Relaxed point defects in CaTi3O7 (Pnma)

Each is one defect in a periodic cell, named by the atoms that it adds and removes. Nearby atoms may have rearranged, and its site needn't be the most stable one. Unless it was free, the lattice is the bulk crystal's, which may come from another functional.

Sb in place of one Ti atom (Ca8O56SbTi23, charge -1), loosely relaxed in r2SCAN:
88
Lattice="0 0 -10.7504 10.282 0 -5.3752 0 -10.5528 -5.3752" pbc="T T T"
Ti 8.314 -10.306 -19.977
O 9.913 -9.81 -20.05
O 7.484 -9.271 -18.559
Ti 8.163 -7.917 -17.259
O 9.849 -7.91 -17.172
O 2.469 -9.318 -16.341
O 7.47 -9.269 -15.997
O 7.532 -6.54 -16.004
O 7.905 -3.991 -15.894
Ca 0.885 -7.941 -15.019
Ti 3.327 -5.608 -14.956
Ti 3.27 -10.403 -14.906
O 4.965 -6.024 -14.935
O 10.041 -5.92 -14.862
O 4.889 -9.934 -14.825
O 9.977 -9.857 -14.741
Ti 8.374 -10.332 -14.623
Ti 8.431 -5.476 -14.636
Ti 7.216 -2.639 -14.58
O 5.537 -2.675 -14.477
Ca 5.974 -7.955 -14.445
O 2.936 -4.223 -13.651
O 2.497 -6.763 -13.648
O 2.4 -9.385 -13.523
O 7.95 -3.984 -13.335
O 7.879 -1.269 -13.319
O 7.576 -9.269 -13.189
O 7.641 -6.544 -13.193
O 4.85 -7.989 -12.353
Sb 1.498 -4.892 -12.379
Ca 4.275 -2.705 -12.386
Ti 3.144 -7.96 -12.275
O 5.517 -4.579 -11.981
O 5.396 -0.733 -12.014
Ti 8.222 -7.908 -11.868
Ti 7.12 -5.055 -11.916
Ca 9.462 -2.637 -11.946
Ti 6.991 -0.222 -11.917
O 9.902 -7.893 -11.722
O 2.411 -9.373 -10.985
O 2.619 -6.757 -10.884
O 2.736 -4.056 -10.859
O 2.756 -1.323 -10.841
O 7.449 -9.247 -10.627
O 7.573 -6.544 -10.607
O 7.926 -4.004 -10.49
O 7.84 -1.266 -10.51
Ca 0.893 -7.938 -9.732
O 0.382 -2.717 -9.745
Ti 3.224 -10.429 -9.562
Ti 3.26 -5.548 -9.575
Ti 2.081 -2.701 -9.603
O 4.84 -9.933 -9.465
O 4.901 -5.902 -9.407
Ti 8.424 -5.475 -9.21
Ti 7.274 -2.639 -9.185
Ca 5.902 -7.921 -9.147
O 10.074 -5.89 -9.126
O 5.598 -2.671 -9.043
O 2.699 -4.044 -8.275
O 2.757 -1.361 -8.284
O 2.347 -9.311 -8.169
O 2.353 -6.587 -8.166
O 8 -4.01 -7.915
O 7.919 -1.257 -7.925
O 7.554 -6.541 -7.823
O 4.746 -7.937 -7.053
Ti 3.055 -7.952 -6.935
Ca 4.253 -2.675 -6.916
O 0.288 -0.686 -6.875
Ti 1.872 -5.101 -6.848
O 0.234 -4.692 -6.816
Ti 1.925 -0.301 -6.845
O 5.396 -0.694 -6.665
O 5.453 -4.568 -6.621
Ti 6.989 -0.179 -6.555
Ti 7.055 -5.057 -6.545
Ca 9.436 -2.401 -6.403
O 2.412 -6.616 -5.63
O 2.676 -4.071 -5.408
O 2.75 -1.372 -5.427
O 7.801 -1.237 -5.124
O 0.308 -2.547 -4.652
Ti 1.87 -2.744 -4.037
O 2.697 -1.296 -2.891
O 0.856 -3.137 -2.24
Ti 1.885 -0.213 -1.469
O 0.221 -0.413 -1.297

Sb in place of one Ti atom (Ca8O56SbTi23, atomic moments summing to 0.9 μB), loosely relaxed in r2SCAN:
88
Lattice="0 0 -10.7504 10.282 0 -5.3752 0 -10.5528 -5.3752" pbc="T T T"
O 9.979 -9.868 -20.086
Ti 8.369 -10.337 -19.99
O 7.535 -9.277 -18.571
Ti 8.169 -7.912 -17.267
O 9.853 -7.91 -17.165
O 2.404 -9.277 -16.385
O 7.501 -9.279 -15.997
O 7.498 -6.543 -15.998
O 7.858 -3.989 -15.885
Ca 0.798 -7.911 -15.089
Ti 3.23 -10.345 -14.969
Ti 3.223 -5.485 -14.965
O 4.815 -9.802 -14.801
O 4.798 -6.05 -14.777
O 10.018 -9.897 -14.75
O 10.011 -5.931 -14.745
Ti 8.408 -10.361 -14.622
Ti 8.402 -5.462 -14.621
Ti 7.215 -2.632 -14.573
Ca 6.056 -7.919 -14.498
O 5.526 -2.637 -14.476
O 2.723 -3.989 -13.695
O 2.325 -9.306 -13.588
O 2.296 -6.513 -13.594
O 7.919 -3.984 -13.315
O 7.904 -1.275 -13.314
O 7.606 -9.29 -13.209
O 7.598 -6.532 -13.208
Ca 4.311 -2.633 -12.392
Sb 3.307 -7.909 -12.309
Ti 1.87 -5.037 -12.277
O 5.213 -7.952 -12.205
O 0.264 -4.558 -12.187
O 5.424 -4.59 -12.039
O 5.418 -0.669 -12.003
Ti 8.164 -7.911 -11.886
Ti 7.032 -5.068 -11.934
Ti 7.033 -0.208 -11.926
O 9.851 -7.91 -11.776
Ca 9.439 -2.652 -11.802
O 2.412 -9.299 -10.996
O 2.391 -6.522 -10.991
O 2.768 -3.98 -10.886
O 2.771 -1.278 -10.891
O 7.494 -9.277 -10.623
O 7.49 -6.544 -10.626
O 7.849 -3.998 -10.51
O 7.861 -1.279 -10.51
Ca 0.805 -7.913 -9.725
O 0.383 -2.626 -9.725
Ti 3.227 -10.367 -9.567
Ti 3.22 -5.465 -9.571
Ti 2.071 -2.632 -9.63
O 4.832 -9.88 -9.495
O 4.822 -5.963 -9.507
O 9.971 -5.955 -9.339
Ca 5.953 -7.916 -9.179
Ti 8.362 -5.483 -9.241
Ti 7.213 -2.636 -9.198
O 5.524 -2.637 -9.104
O 2.708 -3.993 -8.311
O 2.726 -1.286 -8.32
O 2.345 -9.277 -8.2
O 2.34 -6.553 -8.198
O 7.899 -3.992 -7.94
O 7.916 -1.283 -7.939
O 7.53 -6.546 -7.822
O 4.727 -7.913 -7.068
Ca 4.312 -2.647 -7.02
Ti 3.044 -7.915 -6.948
Ti 1.882 -5.068 -6.896
Ti 1.883 -0.238 -6.902
O 0.271 -4.606 -6.797
O 0.276 -0.711 -6.81
O 5.426 -0.693 -6.661
Ti 7.032 -5.062 -6.551
O 5.413 -4.61 -6.623
Ti 7.029 -0.196 -6.558
Ca 9.434 -2.615 -6.429
O 2.401 -6.55 -5.635
O 2.769 -3.995 -5.516
O 2.774 -1.293 -5.511
O 7.851 -1.267 -5.134
O 0.385 -2.645 -4.35
Ti 2.073 -2.643 -4.255
O 2.71 -1.284 -2.934
Ti 1.884 -0.207 -1.52
O 0.272 -0.666 -1.422

Sb in place of one Ti atom (Ca8O56SbTi23, charge +1), loosely relaxed in HSE06:
88
Lattice="0 0 -10.7504 10.282 0 -5.3752 0 -10.5528 -5.3752" pbc="T T T"
O 9.967 -9.875 -20.086
Ti 8.372 -10.332 -19.981
O 7.574 -9.269 -18.55
Ti 8.209 -7.9 -17.241
O 9.878 -7.898 -17.136
O 2.421 -9.295 -16.386
O 7.513 -9.266 -15.99
O 7.515 -6.544 -15.991
O 7.872 -3.993 -15.854
Ca 0.772 -7.945 -15.138
Ti 3.259 -10.344 -14.97
Ti 3.256 -5.509 -15.016
O 4.839 -9.857 -14.863
O 4.819 -6.018 -14.87
O 9.968 -9.881 -14.689
O 9.978 -5.975 -14.686
Ti 8.373 -10.336 -14.598
Ti 8.39 -5.486 -14.6
Ca 5.993 -7.929 -14.492
Ti 7.25 -2.637 -14.55
O 5.582 -2.654 -14.445
O 2.711 -4.038 -13.666
O 2.372 -9.276 -13.579
O 2.318 -6.536 -13.545
O 7.953 -3.993 -13.297
O 7.942 -1.267 -13.305
O 7.547 -9.272 -13.179
O 7.55 -6.537 -13.177
O 4.711 -7.946 -12.422
Ca 4.397 -2.617 -12.389
Ti 3.055 -7.994 -12.315
Sb 1.798 -5.102 -12.282
O 0.061 -4.588 -12.168
O 5.479 -4.572 -11.988
O 5.48 -0.672 -12.014
Ti 8.176 -7.905 -11.874
Ti 7.071 -5.049 -11.908
Ti 7.071 -0.203 -11.915
O 9.845 -7.914 -11.799
Ca 9.468 -2.625 -11.79
O 2.435 -9.281 -10.999
O 2.363 -6.539 -11.031
O 2.753 -4.037 -10.92
O 2.825 -1.294 -10.885
O 7.492 -9.264 -10.616
O 7.521 -6.536 -10.608
O 7.909 -3.996 -10.491
O 7.888 -1.264 -10.492
Ca 0.776 -7.946 -9.674
O 0.463 -2.626 -9.738
Ti 3.268 -10.343 -9.576
Ti 2.119 -2.62 -9.628
O 4.848 -9.854 -9.474
O 4.818 -6.02 -9.488
Ti 3.248 -5.512 -9.539
O 10.003 -5.968 -9.332
Ti 8.41 -5.481 -9.221
Ti 7.247 -2.633 -9.193
Ca 5.996 -7.922 -9.082
O 5.577 -2.64 -9.117
O 2.786 -4.011 -8.34
O 2.744 -1.273 -8.323
O 2.371 -9.292 -8.198
O 2.363 -6.558 -8.196
O 7.909 -3.985 -7.941
O 7.916 -1.266 -7.926
O 7.583 -6.54 -7.803
O 4.712 -7.926 -7.036
Ca 4.386 -2.637 -7.042
Ti 3.052 -7.94 -6.943
Ti 1.942 -5.047 -6.9
Ti 1.924 -0.233 -6.897
O 0.374 -4.534 -6.808
O 0.341 -0.703 -6.797
O 5.477 -4.594 -6.637
O 5.447 -0.673 -6.645
Ti 7.074 -5.05 -6.54
Ti 7.036 -0.2 -6.54
Ca 9.424 -2.583 -6.404
O 2.417 -6.556 -5.633
O 2.843 -4.008 -5.492
O 2.809 -1.275 -5.511
O 7.857 -1.261 -5.114
O 0.474 -2.625 -4.36
Ti 2.131 -2.617 -4.265
O 2.771 -1.289 -2.946
Ti 1.936 -0.234 -1.525
O 0.352 -0.708 -1.429

Sb in place of one Ti atom (Ca8O56SbTi23, atomic moments summing to 0.9 μB), loosely relaxed in HSE06:
88
Lattice="0 0 -10.7504 10.282 0 -5.3752 0 -10.5528 -5.3752" pbc="T T T"
O 9.933 -9.84 -20.079
Ti 8.34 -10.299 -19.972
O 7.544 -9.248 -18.54
O 10.164 -4.494 -17.484
Ti 8.208 -7.881 -17.237
O 9.877 -7.882 -17.143
O 2.443 -9.309 -16.384
O 7.498 -9.246 -15.991
O 7.533 -6.524 -15.985
O 7.854 -3.963 -15.83
Ca 0.831 -7.946 -15.112
Ti 3.279 -10.368 -14.964
Ti 3.264 -5.529 -14.987
O 4.855 -9.852 -14.867
O 4.861 -5.963 -14.861
O 9.95 -9.858 -14.694
O 9.995 -5.98 -14.702
Ti 8.356 -10.311 -14.598
Ti 8.414 -5.469 -14.599
Ca 5.976 -7.898 -14.477
Ti 7.234 -2.616 -14.53
O 5.569 -2.649 -14.422
O 2.691 -4.057 -13.713
O 2.393 -9.34 -13.57
O 2.423 -6.68 -13.638
O 7.972 -3.97 -13.291
O 7.935 -1.24 -13.297
O 7.543 -9.246 -13.174
O 7.581 -6.517 -13.171
O 4.771 -7.96 -12.4
Ca 4.333 -2.675 -12.38
Ti 3.104 -7.986 -12.319
Sb 1.615 -5.136 -12.302
O 5.518 -4.556 -11.968
O 5.471 -0.718 -12.009
Ti 8.191 -7.886 -11.864
Ti 7.109 -5.029 -11.898
Ti 7.046 -0.2 -11.909
O 9.856 -7.914 -11.773
Ca 9.501 -2.622 -11.788
O 2.446 -9.335 -11.01
O 2.437 -6.655 -10.986
O 2.694 -4.056 -10.897
O 2.821 -1.313 -10.886
O 7.471 -9.235 -10.617
O 7.557 -6.511 -10.593
O 7.94 -3.976 -10.483
O 7.891 -1.243 -10.494
Ca 0.826 -7.957 -9.691
O 0.437 -2.602 -9.71
Ti 3.283 -10.366 -9.587
Ti 3.228 -5.53 -9.582
Ti 2.1 -2.656 -9.63
O 4.859 -9.851 -9.477
O 4.825 -5.971 -9.487
O 10.038 -5.961 -9.281
Ti 8.442 -5.46 -9.203
Ti 7.239 -2.612 -9.2
Ca 5.972 -7.885 -9.093
O 5.57 -2.626 -9.13
O 2.753 -4.03 -8.334
O 2.78 -1.313 -8.331
O 2.385 -9.308 -8.204
O 2.357 -6.582 -8.196
O 7.874 -3.956 -7.955
O 7.896 -1.239 -7.922
O 7.599 -6.52 -7.8
O 4.726 -7.92 -7.045
Ca 4.364 -2.667 -7.05
Ti 3.062 -7.94 -6.95
Ti 1.931 -5.072 -6.903
Ti 1.964 -0.265 -6.901
O 0.35 -4.574 -6.794
O 0.369 -0.717 -6.809
O 5.427 -0.678 -6.664
O 5.497 -4.59 -6.629
Ti 7.098 -5.022 -6.534
Ti 7.005 -0.173 -6.543
Ca 9.404 -2.489 -6.362
O 2.428 -6.575 -5.656
O 2.832 -4.027 -5.525
O 2.852 -1.312 -5.512
O 7.816 -1.228 -5.105
O 0.475 -2.643 -4.372
Ti 2.138 -2.662 -4.275
O 2.77 -1.306 -2.952
Ti 1.962 -0.238 -1.529
O 0.36 -0.663 -1.433

Sb in place of one Ti atom (Ca8O56SbTi23, charge -1), loosely relaxed in HSE06:
88
Lattice="0 0 -10.7504 10.282 0 -5.3752 0 -10.5528 -5.3752" pbc="T T T"
Ti 8.304 -10.296 -19.971
O 9.88 -9.79 -20.04
O 7.472 -9.277 -18.548
Ti 8.137 -7.916 -17.251
O 9.801 -7.913 -17.164
O 2.452 -9.318 -16.348
O 7.46 -9.276 -15.992
O 7.514 -6.535 -16.001
O 7.929 -3.995 -15.885
Ca 0.865 -7.94 -15.032
O 4.922 -6.05 -14.953
Ti 3.307 -5.622 -14.959
Ti 3.256 -10.392 -14.915
O 4.85 -9.912 -14.836
O 10.002 -5.949 -14.839
O 9.944 -9.835 -14.733
Ti 8.365 -10.326 -14.616
Ti 8.414 -5.492 -14.628
Ti 7.253 -2.639 -14.573
O 5.595 -2.677 -14.467
Ca 5.951 -7.958 -14.434
O 2.478 -6.768 -13.661
O 2.947 -4.229 -13.651
O 2.386 -9.389 -13.53
O 7.966 -3.994 -13.331
O 7.898 -1.263 -13.316
O 7.56 -9.276 -13.181
O 7.619 -6.544 -13.183
O 4.799 -7.991 -12.368
Sb 1.525 -4.863 -12.374
Ca 4.299 -2.699 -12.402
Ti 3.114 -7.954 -12.287
O 5.549 -4.555 -11.971
O 5.44 -0.758 -12.001
Ti 8.194 -7.909 -11.86
Ti 7.128 -5.048 -11.909
Ca 9.481 -2.637 -11.933
Ti 7.01 -0.231 -11.907
O 9.852 -7.897 -11.71
O 2.396 -9.372 -10.994
O 2.603 -6.757 -10.891
O 2.745 -4.053 -10.864
O 2.77 -1.318 -10.842
O 7.436 -9.256 -10.626
O 7.554 -6.542 -10.606
O 7.938 -4.011 -10.48
O 7.857 -1.264 -10.498
O 0.428 -2.71 -9.753
Ca 0.873 -7.939 -9.748
Ti 3.215 -10.415 -9.569
Ti 3.246 -5.562 -9.582
Ti 2.106 -2.692 -9.605
O 4.807 -9.912 -9.475
O 4.865 -5.925 -9.413
Ti 8.408 -5.49 -9.203
Ti 7.297 -2.642 -9.176
Ca 5.885 -7.923 -9.132
O 10.031 -5.921 -9.138
O 5.643 -2.674 -9.035
O 2.715 -4.042 -8.288
O 2.772 -1.355 -8.292
O 2.333 -9.313 -8.174
O 2.339 -6.58 -8.169
O 8.012 -4.017 -7.912
O 7.938 -1.256 -7.922
O 7.535 -6.538 -7.811
O 4.695 -7.938 -7.068
Ti 3.026 -7.951 -6.944
Ti 1.888 -5.087 -6.855
Ca 4.267 -2.671 -6.923
O 0.324 -0.704 -6.882
Ti 1.938 -0.303 -6.853
O 0.274 -4.668 -6.821
O 5.437 -0.717 -6.661
O 5.491 -4.539 -6.611
Ti 7.007 -0.194 -6.55
Ti 7.069 -5.046 -6.537
Ca 9.469 -2.405 -6.405
O 2.396 -6.61 -5.643
O 2.684 -4.073 -5.401
O 2.763 -1.36 -5.43
O 7.831 -1.237 -5.119
O 0.35 -2.544 -4.657
Ti 1.885 -2.734 -4.042
O 2.715 -1.288 -2.904
O 0.886 -3.131 -2.242
Ti 1.898 -0.22 -1.475
O 0.257 -0.432 -1.304

La in place of one Ca atom (Ca15LaO112Ti48, charge +1), loosely relaxed in r2SCAN:
176
Lattice="10.282 -10.5528 0 -10.282 -10.5528 0 10.282 0 -10.7504" pbc="T T T"
O 7.474 -17.107 -10.621
O 7.501 -9.272 -10.631
O 17.755 -9.273 -10.622
O 7.505 -6.556 -10.63
O 7.837 -14.547 -10.507
O 7.876 -11.824 -10.51
O 18.12 -11.833 -10.506
O 7.873 -4 -10.509
O 10.695 -13.194 -9.728
Ca 11.105 -7.911 -9.711
O 10.698 -2.63 -9.728
La 11.015 -18.467 -9.59
Ti 13.555 -16.014 -9.584
Ti 2.102 -13.192 -9.629
Ti 12.381 -13.183 -9.628
Ti 3.283 -10.363 -9.585
Ti 13.517 -10.339 -9.584
Ti 13.521 -5.483 -9.584
O 4.852 -16.495 -9.484
O 4.88 -9.87 -9.481
O 15.131 -9.88 -9.485
O 4.872 -5.952 -9.482
O 9.953 -16.42 -9.325
O -0.329 -9.96 -9.325
O 9.995 -9.867 -9.341
O 9.998 -5.954 -9.341
Ti 8.307 -16 -9.24
Ti 7.216 -13.163 -9.2
Ti 18.589 -10.379 -9.241
Ti 8.386 -10.334 -9.241
Ti 8.389 -5.487 -9.242
Ti 7.216 -2.661 -9.196
O 5.531 -13.165 -9.102
O 15.813 -13.21 -9.099
Ca 5.99 -7.909 -9.122
Ca 16.199 -7.913 -9.113
O 13.03 -14.555 -8.317
O 2.733 -14.549 -8.316
O 2.755 -11.825 -8.319
O 13.013 -11.828 -8.316
O 2.38 -9.272 -8.197
O 12.637 -9.273 -8.195
O 2.376 -6.558 -8.197
O 12.641 -6.554 -8.196
O 7.901 -14.544 -7.944
O 7.929 -11.828 -7.94
O 7.933 -3.994 -7.938
O 7.901 -1.279 -7.942
O 7.534 -19.827 -7.834
O 7.532 -17.101 -7.834
O 7.557 -9.273 -7.819
O 7.559 -6.547 -7.82
O 4.735 -18.467 -7.032
Ca 4.33 -13.194 -7.012
O 4.774 -7.914 -7.02
Ca 4.327 -2.631 -7.012
Ti 1.907 -15.615 -6.895
Ti 1.934 -10.782 -6.885
Ti 12.185 -10.765 -6.893
Ti 3.092 -7.915 -6.914
Ti 13.329 -7.915 -6.938
Ti 1.929 -5.05 -6.884
O 10.6 -15.145 -6.795
O 0.322 -11.238 -6.797
O 10.578 -11.237 -6.793
O 10.582 -4.59 -6.793
O 5.437 -11.232 -6.654
O 5.437 -4.591 -6.654
O 5.426 -15.153 -6.643
O 15.708 -11.224 -6.642
Ti 7.045 -10.76 -6.552
O -0.392 -7.913 -6.565
Ti 7.046 -5.062 -6.553
Ti 8.187 -18.464 -6.536
Ti 7.034 -15.614 -6.542
Ti -3.248 -10.761 -6.542
Ti 8.193 -7.91 -6.507
Ca -0.81 -13.191 -6.426
Ca 9.47 -13.189 -6.427
O 9.879 -7.912 -6.41
O 2.411 -17.106 -5.626
O 2.436 -9.28 -5.633
O 12.695 -9.278 -5.624
O 2.433 -6.554 -5.633
O 2.795 -14.554 -5.505
O 2.802 -11.84 -5.505
O 13.073 -11.833 -5.506
O 2.802 -3.996 -5.504
O 7.51 -17.115 -5.266
O -2.768 -9.263 -5.265
O 7.498 -9.272 -5.248
O 7.494 -6.553 -5.249
O 7.874 -14.559 -5.134
O -2.411 -11.823 -5.136
O 7.878 -11.826 -5.132
O 7.881 -4.001 -5.13
Ca 0.833 -7.917 -4.359
O 0.409 -13.192 -4.348
O 10.69 -13.195 -4.349
Ca 11.104 -7.916 -4.347
Ti 3.244 -16.048 -4.21
Ti 2.095 -13.198 -4.25
Ti 3.253 -10.349 -4.198
Ti 13.527 -10.342 -4.21
Ti 3.25 -5.487 -4.195
Ti 2.094 -2.639 -4.25
O 4.852 -16.521 -4.109
O -5.43 -9.868 -4.109
O 4.86 -9.878 -4.102
O 4.858 -5.957 -4.1
O -0.285 -9.855 -3.989
O -0.288 -5.979 -3.988
O -0.296 -16.524 -3.947
Ti 8.39 -16.048 -3.868
Ti -1.889 -10.339 -3.87
Ti 8.382 -10.339 -3.867
O 9.988 -9.86 -3.947
Ti 8.38 -5.492 -3.866
Ti -3.042 -13.189 -3.823
Ti 7.24 -13.193 -3.823
Ca 5.953 -7.917 -3.753
Ca 5.969 -18.471 -3.744
O 5.554 -13.195 -3.727
O 5.554 -2.636 -3.727
O 2.732 -14.56 -2.941
O 2.736 -11.834 -2.94
O 2.736 -4 -2.939
O 2.731 -1.276 -2.94
O 2.364 -19.828 -2.808
O 2.36 -17.111 -2.808
O 2.361 -9.276 -2.827
O 2.356 -6.556 -2.825
O -2.355 -14.554 -2.561
O 7.939 -14.553 -2.568
O -2.343 -11.831 -2.568
O 7.927 -11.829 -2.561
O -2.722 -9.279 -2.454
O -2.724 -6.553 -2.452
O 7.54 -9.272 -2.44
O 7.538 -6.557 -2.44
Ca -5.955 -13.187 -1.653
Ca 4.326 -13.197 -1.652
O -5.541 -7.916 -1.658
O 4.739 -7.916 -1.662
Ti 3.058 -18.468 -1.569
Ti 3.051 -7.914 -1.566
Ti 1.911 -15.611 -1.52
Ti -8.367 -10.773 -1.519
Ti 1.905 -10.766 -1.523
Ti 1.902 -5.065 -1.52
O 0.3 -15.156 -1.406
O 0.296 -11.24 -1.429
O 10.586 -11.227 -1.406
O 0.294 -4.59 -1.428
O 5.44 -15.151 -1.278
O -4.841 -11.233 -1.278
O 5.419 -11.234 -1.292
O 5.418 -4.598 -1.292
Ti -3.256 -15.612 -1.191
Ti -3.232 -10.763 -1.184
Ti 7.026 -10.77 -1.191
Ti -3.232 -5.067 -1.182
Ca -0.814 -13.19 -1.052
Ti -2.084 -7.916 -1.139
Ti 8.138 -7.913 -1.135
Ca -0.814 -2.639 -1.051
O -0.444 -18.467 -0.982
O -0.398 -7.914 -1.039
O 2.412 -9.278 -0.257
O 2.416 -6.549 -0.255
O 2.405 -17.107 -0.23
O -7.873 -9.274 -0.23
O 2.803 -14.55 -0.136
O -7.471 -11.828 -0.136
O 2.789 -11.832 -0.134
O 2.787 -3.993 -0.136

La in place of one Ca atom (Ca7LaO56Ti24, charge +1), relaxed in HSE06:
88
Lattice="0 0 -10.7504 10.282 0 -5.3752 0 -10.5528 -5.3752" pbc="T T T"
O 9.92 -9.938 -20.062
Ti 8.298 -10.373 -19.986
O 7.522 -9.283 -18.572
Ti 8.169 -7.916 -17.28
O 9.851 -7.916 -17.302
O 2.382 -9.276 -16.357
O 7.508 -9.27 -16.009
O 7.507 -6.562 -16.01
O 7.882 -4.016 -15.871
Ti 3.262 -10.356 -14.959
La 0.723 -7.914 -14.969
Ti 3.262 -5.477 -14.959
O 4.84 -9.856 -14.865
O 4.84 -5.977 -14.864
O 9.959 -9.825 -14.71
O 9.958 -6.008 -14.71
Ti 8.378 -10.325 -14.611
Ti 8.377 -5.508 -14.611
Ti 7.236 -2.661 -14.564
Ca 5.962 -7.917 -14.501
O 5.572 -2.662 -14.466
O 2.759 -4.011 -13.694
O 2.361 -9.272 -13.569
O 2.362 -6.56 -13.568
O 7.935 -4.012 -13.311
O 7.905 -1.277 -13.314
O 7.538 -9.277 -13.186
O 7.536 -6.556 -13.186
O 4.739 -7.917 -12.397
Ca 4.343 -2.634 -12.397
Ti 3.078 -7.917 -12.288
Ti 1.939 -5.044 -12.259
O 0.352 -4.571 -12.169
O 5.446 -4.589 -12.04
O 5.456 -0.693 -12
Ti 8.122 -7.915 -11.874
Ti 7.033 -5.057 -11.936
Ti 7.042 -0.218 -11.911
Ca 9.486 -2.64 -11.783
O 9.8 -7.916 -11.708
O 2.428 -9.283 -11.006
O 2.431 -6.55 -11.006
O 2.812 -4 -10.873
O 2.811 -1.271 -10.88
O 7.46 -9.281 -10.622
O 7.462 -6.552 -10.621
O 7.841 -4 -10.497
O 7.884 -1.264 -10.497
Ca 0.817 -7.916 -9.761
O 0.457 -2.639 -9.733
Ti 3.241 -10.343 -9.571
Ti 3.242 -5.489 -9.57
Ti 2.121 -2.639 -9.625
O 4.829 -9.873 -9.469
O 4.831 -5.959 -9.469
O 9.922 -5.893 -9.312
Ti 8.3 -5.459 -9.234
Ti 7.237 -2.617 -9.188
Ca 5.919 -7.917 -9.099
O 5.573 -2.614 -9.09
O 2.742 -4.001 -8.313
O 2.757 -1.268 -8.318
O 2.354 -9.284 -8.183
O 2.355 -6.549 -8.183
O 7.906 -4.002 -7.939
O 7.935 -1.267 -7.935
O 7.521 -6.55 -7.822
O 4.691 -7.918 -7.031
Ca 4.342 -2.644 -7.022
Ti 3.028 -7.917 -6.946
Ti 1.918 -5.051 -6.893
Ti 1.938 -0.235 -6.884
O 0.329 -4.583 -6.794
O 0.351 -0.709 -6.793
O 5.446 -0.69 -6.663
O 5.456 -4.586 -6.627
Ti 7.033 -0.222 -6.56
Ti 7.042 -5.062 -6.537
Ca 9.485 -2.641 -6.408
O 2.383 -6.555 -5.607
O 2.81 -4.008 -5.505
O 2.811 -1.28 -5.498
O 7.843 -1.28 -5.123
O 0.457 -2.642 -4.356
Ti 2.121 -2.642 -4.251
O 2.739 -1.278 -2.938
Ti 1.917 -0.228 -1.519
O 0.329 -0.697 -1.419

La in place of one Ca atom (Ca7LaO56Ti24, atomic moments summing to 0.9 μB), relaxed in HSE06:
88
Lattice="0 0 -10.7504 10.282 0 -5.3752 0 -10.5528 -5.3752" pbc="T T T"
O 9.904 -9.929 -20.068
Ti 8.285 -10.367 -19.99
O 7.495 -9.285 -18.58
Ti 8.145 -7.916 -17.293
O 9.823 -7.917 -17.338
O 2.372 -9.275 -16.356
O 7.504 -9.274 -16.017
O 7.505 -6.559 -16.016
O 7.884 -4.015 -15.881
Ti 3.255 -10.354 -14.947
O 4.837 -9.849 -14.871
La 0.764 -7.915 -14.922
O 4.836 -5.983 -14.871
Ti 3.253 -5.48 -14.946
O 9.962 -9.816 -14.726
O 9.964 -6.017 -14.725
Ti 8.386 -10.323 -14.622
Ti 8.387 -5.51 -14.622
Ti 7.241 -2.663 -14.569
O 5.579 -2.661 -14.467
Ca 5.941 -7.916 -14.443
O 2.776 -3.992 -13.688
O 2.351 -9.314 -13.591
O 2.35 -6.52 -13.59
O 7.944 -4.009 -13.32
O 7.903 -1.277 -13.317
O 7.568 -9.287 -13.193
O 7.567 -6.547 -13.194
Ca 4.318 -2.633 -12.395
Ti 3.229 -7.917 -12.273
O 4.954 -7.917 -12.337
Ti 1.95 -5.071 -12.255
O 0.36 -4.581 -12.172
O 5.46 -4.563 -12.047
O 5.453 -0.705 -11.998
Ti 8.104 -7.916 -11.871
Ti 7.038 -5.056 -11.946
Ti 7.035 -0.22 -11.914
Ca 9.501 -2.629 -11.787
O 9.776 -7.917 -11.67
O 2.402 -9.324 -10.964
O 2.405 -6.51 -10.964
O 2.826 -3.977 -10.872
O 2.792 -1.268 -10.88
O 7.448 -9.29 -10.625
O 7.448 -6.543 -10.625
O 7.846 -4 -10.504
O 7.886 -1.266 -10.506
Ca 0.849 -7.916 -9.798
O 0.451 -2.637 -9.73
Ti 3.222 -10.352 -9.572
Ti 3.222 -5.48 -9.572
Ti 2.12 -2.636 -9.622
O 4.818 -9.89 -9.464
O 4.817 -5.944 -9.464
O 9.905 -5.904 -9.318
Ca 5.874 -7.917 -9.159
Ti 8.287 -5.467 -9.239
Ti 7.242 -2.617 -9.194
O 5.58 -2.619 -9.091
O 2.716 -3.999 -8.301
O 2.775 -1.288 -8.313
O 2.337 -9.284 -8.173
O 2.336 -6.55 -8.172
O 7.904 -4.004 -7.942
O 7.944 -1.271 -7.945
O 7.494 -6.549 -7.83
O 4.677 -7.917 -7.055
Ca 4.318 -2.648 -7.018
Ti 3.014 -7.917 -6.944
Ti 1.901 -5.059 -6.888
Ti 1.952 -0.21 -6.878
O 0.309 -4.59 -6.791
O 0.361 -0.701 -6.799
O 5.46 -0.718 -6.67
O 5.455 -4.574 -6.625
Ti 7.037 -0.225 -6.569
Ti 7.036 -5.061 -6.54
Ca 9.501 -2.653 -6.412
O 2.375 -6.557 -5.606
O 2.79 -4.013 -5.505
O 2.825 -1.305 -5.494
O 7.848 -1.282 -5.129
O 0.45 -2.643 -4.354
Ti 2.118 -2.646 -4.246
O 2.714 -1.281 -2.928
Ti 1.902 -0.221 -1.511
O 0.31 -0.691 -1.415
